Relaxed crystal structures

Li3Ba2NbN4 (C2/c), relaxed in r2SCAN:
{"group": "C2/c", "cell": {"a": 11.246, "b": 5.653, "c": 11.046, "beta": 118.75}, "sites": [["Li", "4e", 0, 0.1145, 0.25], ["Li", "8f", 0.1776, 0.2078, 0.5439], ["Ba", "8f", 0.1519, 0.2821, 0.1114], ["Nb", "4e", 0, 0.6357, 0.25], ["N", "8f", 0.0776, 0.161, 0.6623], ["N", "8f", 0.1376, 0.4282, 0.3872]]}

Li3Sr2NbN4 (C2/c), relaxed in r2SCAN:
{"group": "C2/c", "cell": {"a": 10.767, "b": 5.581, "c": 10.935, "beta": 120.25}, "sites": [["Li", "4e", 0, 0.1336, 0.25], ["Li", "8f", 0.1958, 0.2181, 0.5653], ["Sr", "8f", 0.1411, 0.2737, 0.1006], ["Nb", "4e", 0, 0.6523, 0.25], ["N", "8f", 0.0973, 0.1405, 0.6794], ["N", "8f", 0.1288, 0.4415, 0.4028]]}

Li4Sr3Ge2N6 (C2/m), relaxed in r2SCAN:
{"group": "C2/m", "cell": {"a": 6.245, "b": 10.515, "c": 5.996, "beta": 91}, "sites": [["Li", "8j", 0.1594, 0.323, 0.1104], ["Sr", "4h", 0, 0.1767, 0.5], ["Sr", "2d", 0, 0.5, 0.5], ["Ge", "4i", 0.1805, 0, 0.1215], ["N", "4i", 0.8692, 0, 0.1966], ["N", "8j", 0.3136, 0.1506, 0.2254]]}

Li3Sr2CrN4 (C2/c), relaxed in r2SCAN:
{"group": "C2/c", "cell": {"a": 10.545, "b": 5.279, "c": 10.348, "beta": 119.9}, "sites": [["Li", "4e", 0, 0.1402, 0.25], ["Li", "8f", 0.1601, 0.1724, 0.5232], ["Sr", "8f", 0.1596, 0.3096, 0.1147], ["Cr", "4e", 0, 0.6594, 0.25], ["N", "8f", 0.0684, 0.1488, 0.657], ["N", "8f", 0.1387, 0.45, 0.3837]]}

Li3Sr2MnN4 (C2/c), relaxed in r2SCAN:
{"group": "C2/c", "cell": {"a": 10.524, "b": 5.235, "c": 10.341, "beta": 120.06}, "sites": [["Li", "4e", 0, 0.1371, 0.25], ["Li", "8f", 0.1543, 0.1641, 0.5187], ["Sr", "8f", 0.1617, 0.3172, 0.1175], ["Mn", "4e", 0, 0.6544, 0.25], ["N", "8f", 0.0643, 0.148, 0.6544], ["N", "8f", 0.1401, 0.4461, 0.3809]]}

Sr2BeCrN4 (Cmc21), relaxed in r2SCAN:
{"group": "Cmc2_1", "cell": {"a": 5.51, "b": 10.736, "c": 7.232}, "sites": [["Sr", "4a", 0, 0.599, 0.065], ["Sr", "4a", 0, 0.9262, 0.9416], ["Cr", "4a", 0, 0.3054, 0.1351], ["Be", "4a", 0, 0.1984, 0.8613], ["N", "4a", 0, 0.3632, 0.9118], ["N", "4a", 0, 0.1465, 0.0982], ["N", "8b", 0.2523, 0.3571, 0.2517]]}

LiSr2MnN4 (Cmc21), relaxed in r2SCAN:
{"group": "Cmc2_1", "cell": {"a": 5.543, "b": 10.954, "c": 7.284}, "sites": [["Sr", "4a", 0, 0.6043, 0.065], ["Sr", "4a", 0, 0.9395, 0.9325], ["Mn", "4a", 0, 0.3244, 0.1289], ["Li", "4a", 0, 0.2017, 0.8549], ["N", "4a", 0, 0.3766, 0.911], ["N", "4a", 0, 0.1682, 0.1205], ["N", "8b", 0.2408, 0.3835, 0.2348]]}

Sr2BeMnN4 (Cmc21), relaxed in r2SCAN:
{"group": "Cmc2_1", "cell": {"a": 5.483, "b": 10.671, "c": 7.244}, "sites": [["Sr", "4a", 0, 0.5991, 0.065], ["Sr", "4a", 0, 0.9268, 0.9343], ["Mn", "4a", 0, 0.3076, 0.135], ["Be", "4a", 0, 0.2004, 0.8608], ["N", "4a", 0, 0.3624, 0.9088], ["N", "4a", 0, 0.1469, 0.0931], ["N", "8b", 0.2527, 0.3582, 0.2484]]}

Li2Sr2MnN4 (C2/c), relaxed in r2SCAN:
{"group": "C2/c", "cell": {"a": 10.312, "b": 5.415, "c": 9.689, "beta": 120.07}, "sites": [["Li", "8f", 0.1382, 0.1387, 0.4737], ["Sr", "8f", 0.1549, 0.3036, 0.1306], ["Mn", "4e", 0, 0.6719, 0.25], ["N", "8f", 0.0635, 0.1539, 0.6475], ["N", "8f", 0.1459, 0.4836, 0.3883]]}

Sr2BeCrN4 (I-4), relaxed in r2SCAN:
{"group": "I-4", "cell": {"a": 5.425, "c": 7.11}, "sites": [["Cr", "2a", 0, 0, 0], ["Be", "2c", 0, 0.5, 0.25], ["Sr", "2b", 0, 0, 0.5], ["Sr", "2d", 0, 0.5, 0.75], ["N", "8g", 0.1222, 0.2405, 0.1319]]}

Li5Sr4Mn2N8 (C2), relaxed in r2SCAN:
{"group": "C2", "cell": {"a": 10.453, "b": 5.275, "c": 10.069, "beta": 120.2}, "sites": [["Li", "2a", 0, 0.145, 0], ["Li", "4c", 0.1523, 0.1643, 0.2631], ["Li", "4c", 0.8614, 0.8636, 0.2701], ["Sr", "4c", 0.1661, 0.3259, 0.8713], ["Sr", "4c", 0.8469, 0.6958, 0.6247], ["Mn", "2a", 0, 0.662, 0], ["Mn", "2b", 0, 0.3338, 0.5], ["N", "4c", 0.1426, 0.4558, 0.1338], ["N", "4c", 0.9397, 0.8606, 0.1007], ["N", "4c", 0.063, 0.1613, 0.3996], ["N", "4c", 0.8545, 0.5272, 0.3681]]}

Li2Sr2MnN4 (Cc), relaxed in r2SCAN:
{"group": "Cc", "cell": {"a": 11.073, "b": 5.112, "c": 11.106, "beta": 125.93}, "sites": [["Li", "4a", 0, 0.1826, 0.25], ["Li", "4a", 0.2091, 0.1268, 0.4913], ["Sr", "4a", 0.1991, 0.2968, 0.1549], ["Sr", "4a", 0.8914, 0.7556, 0.9527], ["Mn", "4a", 0.0438, 0.687, 0.2962], ["N", "4a", 0.1177, 0.1184, 0.7262], ["N", "4a", -0.01, 0.8962, 0.3791], ["N", "4a", 0.1744, 0.4723, 0.4231], ["N", "4a", 0.8924, 0.4843, 0.6539]]}

Sr2BeCrN4 (Cmc21), relaxed in PBEsol:
{"group": "Cmc2_1", "cell": {"a": 5.48, "b": 10.654, "c": 7.18}, "sites": [["Sr", "4a", 0, 0.5988, 0.065], ["Sr", "4a", 0, 0.9268, 0.9425], ["Cr", "4a", 0, 0.3061, 0.1357], ["Be", "4a", 0, 0.1978, 0.8626], ["N", "4a", 0, 0.3635, 0.9101], ["N", "4a", 0, 0.1458, 0.1004], ["N", "8b", 0.2528, 0.3595, 0.2528]]}
